Relaxed structures from a DFT study of Re at the Σ9 (221)[1-10] symmetric tilt grain boundary in bcc Mo

They can include metastable forms and reference structures, such as a clean host or a free molecule. Learned potentials proposed many of the starting structures, and made any amorphous part.

A periodic cell (Mo143Re), relaxed in r2SCAN with the first 21 atoms held:
144
Lattice="6.6838 6.6838 0 -6.6838 6.6838 0 0 0 25.7116" pbc="T T T"
Mo -2.228 5.874 0.525
Mo 2.228 5.874 0.525
Mo 0 12.558 0.525
Mo 0 4.36 0.55
Mo -2.228 11.044 0.55
Mo 2.228 11.044 0.55
Mo -2.228 2.847 0.97
Mo 2.228 2.847 0.97
Mo 0 9.531 0.97
Mo 0 1.44 1.784
Mo -2.228 8.124 1.784
Mo 2.228 8.124 1.784
Mo -2.228 5.255 23.908
Mo 2.228 5.255 23.908
Mo 0 11.939 23.908
Mo -4.456 6.87 24.622
Mo 0 6.87 24.622
Mo 4.456 6.87 24.622
Mo 0 1.664 24.924
Mo -2.228 8.348 24.924
Mo 2.228 8.348 24.924
Mo -4.456 6.609 2.278
Mo 0 6.609 2.277
Mo 4.457 6.609 2.278
Mo -2.227 5.044 2.838
Mo 2.228 5.044 2.838
Mo 0 11.727 2.837
Mo 0.001 3.596 3.251
Mo -2.228 10.28 3.252
Mo 2.228 10.28 3.251
Mo -4.455 8.797 3.806
Mo 0 8.797 3.806
Mo 4.457 8.797 3.806
Mo 0 0.642 4.368
Mo -2.229 7.326 4.368
Mo 2.227 7.326 4.367
Mo -4.456 5.823 4.877
Mo 0 5.823 4.878
Mo 4.456 5.823 4.879
Mo -2.228 4.331 5.391
Mo 2.228 4.33 5.393
Mo -0.001 11.015 5.391
Mo 0.002 2.846 5.921
Mo -2.229 9.53 5.921
Mo 2.228 9.528 5.92
Mo -4.456 8.047 6.443
Mo -0.002 8.046 6.442
Mo 4.457 8.046 6.442
Mo -2.228 6.554 6.98
Mo 2.228 6.553 6.979
Mo 0.001 13.238 6.98
Mo -4.455 5.071 7.501
Mo 0.002 5.071 7.503
Mo 4.456 5.071 7.503
Mo -2.224 3.576 8.012
Mo 2.228 3.579 8.023
Mo -0.003 10.26 8.012
Mo 0.003 2.101 8.535
Mo -2.231 8.785 8.535
Mo 2.228 8.784 8.524
Mo -4.455 7.29 9.084
Mo -0.003 7.282 9.082
Mo 4.46 7.282 9.082
Mo -2.229 5.808 9.596
Mo 2.228 5.812 9.599
Mo 0.002 12.492 9.596
Mo 2.229 11.009 10.133
Mo -0.005 4.331 10.17
Mo -2.221 11.015 10.17
Mo -2.226 2.839 10.624
Mo 2.228 2.847 10.646
Mo -0.002 9.522 10.623
Mo 2.23 8.099 11.037
Mo -0.001 1.419 11.054
Mo -2.224 8.103 11.053
Mo -4.455 6.482 11.77
Mo -0.007 6.483 11.784
Mo 4.465 6.483 11.784
Mo -2.266 4.986 12.077
Mo 2.23 5.02 12.079
Mo 0.041 11.669 12.077
Mo 0.002 0.808 13.38
Mo -2.249 2.343 13.401
Mo 2.226 2.328 13.41
Mo -2.231 7.492 13.38
Mo 2.228 7.517 13.369
Mo 0.019 9.027 13.401
Mo -0.006 3.841 13.816
Mo -2.227 10.525 13.816
Re 2.225 10.508 13.968
Mo -2.231 5.249 14.645
Mo 2.225 5.256 14.64
Mo -0.003 11.932 14.645
Mo -4.458 6.76 15.126
Mo 0.003 6.766 15.132
Mo 4.45 6.766 15.132
Mo -0.005 1.639 15.689
Mo -2.226 8.323 15.689
Mo 2.226 8.327 15.696
Mo -2.218 3.084 16.114
Mo 2.226 3.086 16.101
Mo -0.013 9.768 16.114
Mo -4.458 4.568 16.654
Mo -0.002 4.57 16.66
Mo 4.454 4.57 16.66
Mo -2.232 6.039 17.223
Mo 2.225 6.033 17.227
Mo -0.002 12.723 17.223
Mo -4.458 7.538 17.729
Mo 0.001 7.541 17.733
Mo 4.451 7.541 17.733
Mo -0.001 2.349 18.247
Mo -2.232 9.033 18.247
Mo 2.226 9.034 18.248
Mo -2.232 3.834 18.775
Mo 2.226 3.833 18.774
Mo 0.001 10.518 18.775
Mo -4.458 5.317 19.303
Mo -0.004 5.314 19.299
Mo 4.455 5.314 19.3
Mo -0.002 0.124 19.833
Mo -2.229 6.808 19.833
Mo 2.226 6.806 19.834
Mo -4.457 8.29 20.357
Mo -0.001 8.289 20.356
Mo 4.455 8.289 20.357
Mo -0.001 3.099 20.87
Mo -2.23 9.783 20.869
Mo 2.226 9.782 20.873
Mo -2.229 4.573 21.393
Mo 2.226 4.574 21.39
Mo -0.002 11.257 21.393
Mo -4.457 6.072 21.935
Mo -0.001 6.073 21.936
Mo 4.455 6.073 21.936
Mo -0.001 0.865 22.449
Mo -2.23 7.549 22.449
Mo 2.226 7.549 22.449
Mo -2.228 2.345 23.011
Mo 2.227 2.345 23.01
Mo -0.002 9.029 23.011
Mo -0.001 3.829 23.496
Mo -2.23 10.513 23.496
Mo 2.227 10.513 23.496

A slab (Mo143Re), relaxed in r2SCAN with the first 21 atoms held:
144
Lattice="6.6838 6.6838 0 -6.6838 6.6838 0 0 0 37.46" pbc="T T F"
Mo -2.228 5.254 17.166
Mo 2.228 5.254 17.166
Mo 0 11.938 17.166
Mo -4.456 6.879 17.912
Mo 0 6.879 17.912
Mo 4.456 6.879 17.912
Mo 0 1.674 18.195
Mo -2.228 8.359 18.195
Mo 2.228 8.358 18.195
Mo 0 4.345 19.529
Mo -2.228 5.859 19.489
Mo 2.228 5.86 19.489
Mo -2.228 11.029 19.529
Mo 2.228 11.029 19.529
Mo 0 12.543 19.489
Mo -2.228 2.831 19.951
Mo 2.228 2.831 19.951
Mo 0 9.515 19.951
Mo 0 1.417 20.765
Mo -2.228 8.102 20.765
Mo 2.228 8.101 20.765
Mo 0 0.93 6.493
Mo -2.228 7.613 6.493
Mo 2.228 7.613 6.493
Mo -2.228 2.351 6.951
Mo 2.228 2.351 6.951
Mo 0 9.035 6.951
Mo 0 3.865 7.423
Mo -2.228 10.549 7.423
Mo 2.228 10.549 7.423
Mo -2.228 5.331 7.858
Mo 2.228 5.331 7.858
Mo 0 12.015 7.858
Mo -4.456 6.792 8.298
Mo 0 6.792 8.298
Mo 4.456 6.793 8.298
Mo 0 1.589 8.868
Mo -2.228 8.273 8.868
Mo 2.228 8.273 8.868
Mo -2.228 3.066 9.406
Mo 2.228 3.066 9.406
Mo 0 9.75 9.406
Mo -4.456 4.557 9.91
Mo 0 4.557 9.91
Mo 4.456 4.557 9.91
Mo -2.228 6.05 10.45
Mo 2.228 6.05 10.45
Mo 0 12.734 10.45
Mo -4.456 7.54 10.977
Mo 0 7.54 10.977
Mo 4.456 7.54 10.977
Mo 0 2.345 11.537
Mo -2.228 9.029 11.537
Mo 2.228 9.029 11.538
Mo -2.228 3.833 12.05
Mo 2.228 3.834 12.05
Mo 0 10.517 12.05
Mo -4.456 5.326 12.559
Mo 0 5.326 12.559
Mo 4.456 5.326 12.559
Mo 0 0.123 13.098
Mo -2.228 6.807 13.098
Mo 2.228 6.807 13.098
Mo -4.456 8.284 13.627
Mo 0 8.284 13.627
Mo 4.456 8.284 13.627
Mo 0 3.094 14.129
Mo -2.228 9.778 14.129
Mo 2.228 9.778 14.129
Mo -2.228 4.568 14.644
Mo 2.228 4.568 14.644
Mo 0 11.252 14.644
Mo -4.456 6.059 15.197
Mo 0 6.059 15.197
Mo 4.456 6.059 15.197
Mo 0 0.858 15.712
Mo -2.228 7.542 15.712
Mo 2.228 7.542 15.712
Mo -2.228 2.339 16.265
Mo 2.228 2.339 16.265
Mo 0 9.023 16.265
Mo 0 3.828 16.749
Mo -2.228 10.512 16.748
Mo 2.228 10.511 16.749
Mo -4.456 6.591 21.27
Mo 0 6.59 21.269
Mo 4.456 6.591 21.27
Mo -2.228 5.025 21.813
Mo 2.228 5.025 21.813
Mo 0 11.709 21.812
Mo 0 3.574 22.231
Mo -2.229 10.258 22.23
Mo 2.229 10.257 22.23
Mo -4.456 8.778 22.796
Mo 0 8.777 22.795
Mo 4.456 8.778 22.796
Mo -2.228 7.312 23.349
Mo 2.228 7.312 23.349
Mo 0 0.63 23.35
Mo -4.456 5.811 23.847
Mo 0 5.809 23.847
Mo 4.456 5.811 23.847
Mo -2.228 4.324 24.364
Mo 2.228 4.324 24.364
Mo 0 11.011 24.358
Mo 0 2.847 24.902
Mo -2.229 9.532 24.899
Mo 2.229 9.532 24.899
Mo -4.455 8.04 25.416
Mo 0 8.043 25.408
Mo 4.455 8.04 25.416
Mo -2.228 6.548 25.93
Mo 2.228 6.548 25.93
Mo 0 13.232 25.932
Mo -4.455 5.059 26.488
Mo 0 5.057 26.486
Mo 4.455 5.059 26.488
Mo -2.227 3.569 27.025
Mo 2.227 3.569 27.024
Mo 0 10.251 27.009
Mo -2.227 8.766 27.547
Mo 2.226 8.766 27.547
Mo 0 2.076 27.554
Mo 0 7.265 28.05
Mo -4.456 7.27 28.068
Mo 4.456 7.27 28.068
Mo -2.225 5.801 28.594
Mo 2.225 5.801 28.594
Mo 0 12.469 28.592
Mo 0 4.315 29.18
Mo -2.237 10.997 29.176
Mo 2.236 10.997 29.176
Mo -2.225 2.853 29.612
Mo 2.224 2.853 29.612
Re 0 9.546 29.569
Mo 0 1.381 30.05
Mo -2.206 8.097 30.036
Mo 2.206 8.097 30.036
Mo -4.465 6.555 30.517
Mo 0 6.599 30.504
Mo 4.465 6.555 30.517
Mo -2.224 5.158 30.965
Mo 2.223 5.158 30.964
Mo 0 11.755 30.952

A slab (Mo143Re), relaxed in r2SCAN with the first 21 atoms held:
144
Lattice="6.6838 6.6838 0 -6.6838 6.6838 0 0 0 37.46" pbc="T T F"
Mo -2.228 5.254 17.166
Mo 2.228 5.254 17.166
Mo 0 11.938 17.166
Mo -4.456 6.879 17.912
Mo 0 6.879 17.912
Mo 4.456 6.879 17.912
Mo 0 1.674 18.195
Mo -2.228 8.359 18.195
Mo 2.228 8.358 18.195
Mo 0 4.345 19.529
Mo -2.228 5.859 19.489
Mo 2.228 5.86 19.489
Mo -2.228 11.029 19.529
Mo 2.228 11.029 19.529
Mo 0 12.543 19.489
Mo -2.228 2.831 19.951
Mo 2.228 2.831 19.951
Mo 0 9.515 19.951
Mo 0 1.417 20.765
Mo -2.228 8.102 20.765
Mo 2.228 8.101 20.765
Mo -0.002 0.913 6.493
Mo -2.23 7.597 6.493
Mo 2.226 7.597 6.493
Mo -2.23 2.334 6.951
Mo 2.226 2.334 6.951
Mo -0.002 9.018 6.951
Mo -0.002 3.849 7.423
Mo -2.23 10.533 7.423
Mo 2.226 10.533 7.423
Mo -2.229 5.315 7.858
Mo 2.226 5.315 7.858
Mo -0.001 11.999 7.858
Mo -4.457 6.777 8.299
Mo -0.001 6.777 8.299
Mo 4.454 6.777 8.299
Mo -0.001 1.574 8.868
Mo -2.229 8.257 8.868
Mo 2.227 8.257 8.868
Mo -2.229 3.052 9.406
Mo 2.227 3.052 9.406
Mo -0.001 9.736 9.406
Mo -4.457 4.543 9.91
Mo -0.001 4.543 9.91
Mo 4.455 4.543 9.91
Mo -2.229 6.036 10.45
Mo 2.227 6.036 10.45
Mo -0.001 12.72 10.45
Mo -4.457 7.526 10.977
Mo -0.001 7.526 10.977
Mo 4.455 7.526 10.977
Mo -0.001 2.332 11.538
Mo -2.229 9.016 11.538
Mo 2.227 9.016 11.538
Mo -2.229 3.822 12.05
Mo 2.227 3.822 12.05
Mo -0.001 10.506 12.05
Mo -4.457 5.315 12.56
Mo -0.001 5.315 12.559
Mo 4.455 5.315 12.559
Mo -0.001 0.113 13.098
Mo -2.229 6.797 13.098
Mo 2.227 6.797 13.098
Mo -4.457 8.275 13.627
Mo -0.001 8.275 13.627
Mo 4.455 8.275 13.627
Mo -0.001 3.086 14.129
Mo -2.229 9.77 14.129
Mo 2.227 9.77 14.129
Mo -2.229 4.561 14.645
Mo 2.227 4.561 14.645
Mo -0.001 11.245 14.645
Mo -4.456 6.053 15.197
Mo 0 6.053 15.197
Mo 4.455 6.053 15.197
Mo -0.001 0.853 15.712
Mo -2.228 7.537 15.712
Mo 2.228 7.537 15.712
Mo -2.228 2.335 16.265
Mo 2.228 2.335 16.265
Mo 0 9.019 16.265
Mo 0 3.825 16.749
Mo -2.228 10.509 16.749
Mo 2.228 10.509 16.749
Mo -4.457 6.589 21.27
Mo -0.002 6.588 21.27
Mo 4.455 6.588 21.27
Mo -2.231 5.023 21.812
Mo 2.225 5.022 21.812
Mo -0.002 11.707 21.812
Mo -0.003 3.571 22.232
Mo -2.23 10.255 22.232
Mo 2.225 10.255 22.232
Mo -4.459 8.774 22.797
Mo -0.003 8.775 22.794
Mo 4.454 8.774 22.794
Mo 2.224 7.308 23.347
Mo -0.002 0.625 23.35
Mo -2.233 7.309 23.35
Mo -4.46 5.807 23.848
Mo -0.005 5.806 23.847
Mo 4.453 5.806 23.847
Mo -2.232 4.321 24.364
Mo 2.223 4.318 24.362
Mo -0.005 11.005 24.364
Mo -0.006 2.841 24.9
Mo -2.231 9.525 24.9
Mo 2.223 9.53 24.893
Mo -4.461 8.037 25.419
Mo -0.006 8.035 25.41
Mo 4.452 8.035 25.41
Mo -2.234 6.541 25.935
Mo 2.222 6.544 25.927
Mo -0.005 13.225 25.935
Mo -4.462 5.054 26.492
Mo -0.005 5.052 26.488
Mo 4.449 5.052 26.488
Mo -2.233 3.561 27.027
Mo 2.222 3.557 27.019
Mo -0.007 10.245 27.027
Mo 2.221 8.763 27.526
Mo -0.009 2.077 27.556
Mo -2.232 8.761 27.556
Mo -4.463 7.255 28.065
Mo -0.018 7.262 28.052
Mo 4.46 7.262 28.052
Mo -2.233 5.783 28.605
Mo 2.221 5.788 28.586
Mo -0.009 12.467 28.605
Mo 0.001 4.31 29.175
Mo -2.244 10.994 29.175
Mo 2.221 10.966 29.176
Mo -2.248 2.842 29.629
Mo 2.221 2.85 29.613
Mo 0.005 9.526 29.629
Mo -0.007 1.383 30.043
Re 2.221 8.041 29.95
Mo -2.236 8.066 30.043
Mo -4.464 6.546 30.515
Mo -0.006 6.578 30.512
Mo 4.446 6.578 30.512
Mo -2.234 5.132 30.976
Mo 2.22 5.177 30.965
Mo -0.01 11.816 30.976

A slab (Mo143Re), relaxed in r2SCAN with the first 21 atoms held:
144
Lattice="6.6838 6.6838 0 -6.6838 6.6838 0 0 0 37.46" pbc="T T F"
Mo -2.228 5.254 17.166
Mo 2.228 5.254 17.166
Mo 0 11.938 17.166
Mo -4.456 6.879 17.912
Mo 0 6.879 17.912
Mo 4.456 6.879 17.912
Mo 0 1.674 18.195
Mo -2.228 8.359 18.195
Mo 2.228 8.358 18.195
Mo 0 4.345 19.529
Mo -2.228 5.859 19.489
Mo 2.228 5.86 19.489
Mo -2.228 11.029 19.529
Mo 2.228 11.029 19.529
Mo 0 12.543 19.489
Mo -2.228 2.831 19.951
Mo 2.228 2.831 19.951
Mo 0 9.515 19.951
Mo 0 1.417 20.765
Mo -2.228 8.102 20.765
Mo 2.228 8.101 20.765
Mo -0.001 0.918 6.494
Mo -2.229 7.602 6.494
Mo 2.227 7.602 6.494
Mo -2.229 2.339 6.951
Mo 2.227 2.339 6.951
Mo -0.001 9.023 6.951
Mo -0.001 3.854 7.423
Mo -2.229 10.538 7.423
Mo 2.227 10.538 7.423
Mo -2.229 5.32 7.858
Mo 2.227 5.32 7.858
Mo -0.001 12.004 7.858
Mo -4.457 6.782 8.299
Mo -0.001 6.782 8.299
Mo 4.455 6.782 8.299
Mo -0.001 1.578 8.868
Mo -2.229 8.262 8.868
Mo 2.227 8.262 8.868
Mo -2.229 3.056 9.406
Mo 2.227 3.056 9.406
Mo -0.001 9.74 9.406
Mo -4.457 4.548 9.91
Mo -0.001 4.548 9.91
Mo 4.455 4.548 9.91
Mo -2.229 6.041 10.45
Mo 2.227 6.041 10.45
Mo -0.001 12.725 10.45
Mo -4.457 7.531 10.977
Mo -0.001 7.531 10.977
Mo 4.455 7.531 10.977
Mo -0.001 2.337 11.538
Mo -2.229 9.021 11.538
Mo 2.227 9.021 11.538
Mo -2.229 3.826 12.051
Mo 2.227 3.826 12.051
Mo -0.001 10.51 12.051
Mo -4.456 5.319 12.56
Mo -0.001 5.319 12.56
Mo 4.455 5.319 12.56
Mo -0.001 0.117 13.098
Mo -2.229 6.801 13.098
Mo 2.227 6.801 13.098
Mo -4.456 8.279 13.627
Mo -0.001 8.278 13.627
Mo 4.455 8.278 13.627
Mo 0 3.089 14.129
Mo -2.228 9.773 14.129
Mo 2.228 9.773 14.129
Mo -2.228 4.563 14.645
Mo 2.228 4.564 14.645
Mo 0 11.247 14.645
Mo -4.456 6.056 15.197
Mo 0 6.055 15.197
Mo 4.456 6.055 15.197
Mo 0 0.855 15.712
Mo -2.228 7.539 15.712
Mo 2.228 7.539 15.712
Mo -2.228 2.336 16.264
Mo 2.228 2.336 16.265
Mo 0 9.02 16.264
Mo 0 3.826 16.749
Mo -2.228 10.51 16.749
Mo 2.228 10.51 16.748
Mo -4.457 6.59 21.269
Mo -0.001 6.59 21.269
Mo 4.455 6.59 21.269
Mo -2.229 5.024 21.813
Mo 2.226 5.025 21.813
Mo -0.002 11.708 21.813
Mo -0.002 3.572 22.231
Mo -2.23 10.256 22.231
Mo 2.226 10.255 22.23
Mo -4.458 8.777 22.796
Mo -0.002 8.776 22.796
Mo 4.454 8.776 22.796
Mo -0.002 0.627 23.348
Mo -2.23 7.311 23.348
Mo 2.225 7.31 23.35
Mo -4.459 5.808 23.845
Mo -0.002 5.809 23.848
Mo 4.452 5.809 23.848
Mo -2.231 4.322 24.363
Mo 2.225 4.324 24.364
Mo -0.003 11.006 24.363
Mo -0.005 2.846 24.899
Mo -2.23 9.53 24.899
Mo 2.225 9.529 24.899
Mo -4.459 8.041 25.408
Mo -0.005 8.037 25.415
Mo 4.453 8.037 25.415
Mo -2.23 6.545 25.93
Mo 2.224 6.548 25.933
Mo -0.006 13.228 25.93
Mo -4.46 5.057 26.483
Mo -0.004 5.056 26.49
Mo 4.452 5.056 26.49
Mo -2.234 3.566 27.023
Mo 2.224 3.569 27.023
Mo -0.003 10.25 27.023
Mo 2.223 8.755 27.549
Mo -0.007 2.077 27.553
Mo -2.23 8.761 27.553
Mo -4.461 7.28 28.028
Mo -0.006 7.267 28.066
Mo 4.452 7.267 28.066
Mo -2.227 5.793 28.594
Mo 2.223 5.783 28.599
Mo -0.011 12.477 28.594
Mo -0.011 4.307 29.174
Mo -2.227 10.991 29.174
Mo 2.223 10.977 29.157
Mo 2.223 2.828 29.61
Mo -2.237 2.859 29.617
Mo -0.001 9.543 29.617
Mo 2.223 8.064 30.039
Mo -0.007 1.386 30.052
Mo -2.231 8.07 30.052
Re -4.461 6.535 30.428
Mo -0.009 6.555 30.516
Mo 4.454 6.555 30.516
Mo 2.222 5.124 30.966
Mo -2.28 5.176 30.986
Mo 0.041 11.86 30.986

A slab (Mo143Re), relaxed in r2SCAN with the first 21 atoms held:
144
Lattice="6.6838 6.6838 0 -6.6838 6.6838 0 0 0 37.46" pbc="T T F"
Mo -2.228 5.254 17.166
Mo 2.228 5.254 17.166
Mo 0 11.938 17.166
Mo -4.456 6.879 17.912
Mo 0 6.879 17.912
Mo 4.456 6.879 17.912
Mo 0 1.674 18.195
Mo -2.228 8.359 18.195
Mo 2.228 8.358 18.195
Mo 0 4.345 19.529
Mo -2.228 5.859 19.489
Mo 2.228 5.86 19.489
Mo -2.228 11.029 19.529
Mo 2.228 11.029 19.529
Mo 0 12.543 19.489
Mo -2.228 2.831 19.951
Mo 2.228 2.831 19.951
Mo 0 9.515 19.951
Mo 0 1.417 20.765
Mo -2.228 8.102 20.765
Mo 2.228 8.101 20.765
Mo 0.007 0.932 6.491
Mo -2.235 7.616 6.491
Re 2.228 7.656 6.567
Mo -2.232 2.34 6.943
Mo 0.004 9.024 6.943
Mo 2.228 2.354 6.954
Mo -0.001 3.866 7.422
Mo -2.227 10.55 7.422
Mo 2.228 10.564 7.426
Mo 2.228 5.335 7.831
Mo -2.228 5.324 7.856
Mo 0 12.008 7.856
Mo -4.456 6.791 8.296
Mo -0.003 6.79 8.291
Mo 4.459 6.79 8.29
Mo -0.001 1.59 8.867
Mo -2.227 8.274 8.867
Mo 2.228 8.282 8.893
Mo -2.227 3.069 9.408
Mo 2.228 3.07 9.407
Mo -0.002 9.753 9.408
Mo -4.456 4.563 9.913
Mo 0.004 4.561 9.909
Mo 4.451 4.561 9.909
Mo -2.225 6.053 10.448
Mo 2.228 6.051 10.444
Mo -0.003 12.737 10.448
Mo -4.456 7.542 10.975
Mo -0.001 7.541 10.978
Mo 4.457 7.541 10.978
Mo 0 2.347 11.538
Mo -2.228 9.031 11.538
Mo 2.228 9.035 11.552
Mo -2.227 3.836 12.051
Mo 2.228 3.834 12.052
Mo -0.002 10.52 12.051
Mo -4.456 5.329 12.56
Mo 0.001 5.328 12.559
Mo 4.455 5.328 12.559
Mo 0 0.124 13.097
Mo -2.229 6.808 13.097
Mo 2.228 6.808 13.1
Mo -4.456 8.287 13.626
Mo -0.001 8.286 13.629
Mo 4.457 8.286 13.629
Mo 0 3.095 14.129
Mo -2.228 9.779 14.129
Mo 2.228 9.779 14.129
Mo -2.227 4.569 14.645
Mo 2.228 4.569 14.645
Mo -0.001 11.253 14.645
Mo -4.456 6.06 15.197
Mo 0 6.06 15.196
Mo 4.456 6.06 15.196
Mo 0.001 0.859 15.712
Mo -2.229 7.543 15.712
Mo 2.228 7.543 15.712
Mo -2.228 2.339 16.265
Mo 2.228 2.34 16.264
Mo 0.001 9.023 16.265
Mo 0 3.828 16.749
Mo -2.228 10.512 16.749
Mo 2.228 10.512 16.75
Mo -4.456 6.591 21.27
Mo -0.001 6.591 21.27
Mo 4.456 6.591 21.27
Mo -2.229 5.025 21.813
Mo 2.227 5.025 21.813
Mo -0.001 11.709 21.813
Mo -0.001 3.574 22.231
Mo -2.229 10.258 22.231
Mo 2.227 10.257 22.231
Mo -4.457 8.778 22.796
Mo -0.001 8.778 22.796
Mo 4.455 8.778 22.796
Mo -0.001 0.629 23.349
Mo -2.229 7.313 23.349
Mo 2.227 7.313 23.349
Mo -4.457 5.81 23.847
Mo -0.001 5.81 23.847
Mo 4.455 5.81 23.847
Mo -2.229 4.325 24.363
Mo 2.227 4.325 24.363
Mo -0.001 11.009 24.363
Mo -0.001 2.848 24.899
Mo -2.229 9.532 24.899
Mo 2.227 9.532 24.899
Mo -4.457 8.041 25.413
Mo -0.001 8.041 25.414
Mo 4.454 8.041 25.414
Mo -2.23 6.549 25.931
Mo 2.226 6.549 25.931
Mo -0.002 13.233 25.931
Mo -4.458 5.06 26.486
Mo -0.002 5.06 26.486
Mo 4.454 5.06 26.486
Mo -2.23 3.569 27.018
Mo 2.226 3.569 27.018
Mo -0.002 10.253 27.018
Mo -0.002 2.081 27.55
Mo -2.23 8.765 27.55
Mo 2.226 8.765 27.55
Mo -4.458 7.27 28.061
Mo -0.002 7.27 28.061
Mo 4.454 7.27 28.061
Mo -2.23 5.794 28.597
Mo 2.226 5.794 28.597
Mo -0.002 12.478 28.597
Mo -0.002 4.313 29.167
Mo -2.23 10.997 29.167
Mo 2.226 10.997 29.167
Mo -2.23 2.855 29.606
Mo 2.226 2.855 29.606
Mo -0.002 9.539 29.606
Mo -0.002 1.388 30.042
Mo -2.23 8.071 30.042
Mo 2.226 8.072 30.042
Mo -4.458 6.561 30.512
Mo -0.002 6.561 30.512
Mo 4.453 6.561 30.512
Mo -2.23 5.133 30.969
Mo 2.225 5.133 30.969
Mo -0.003 11.817 30.969
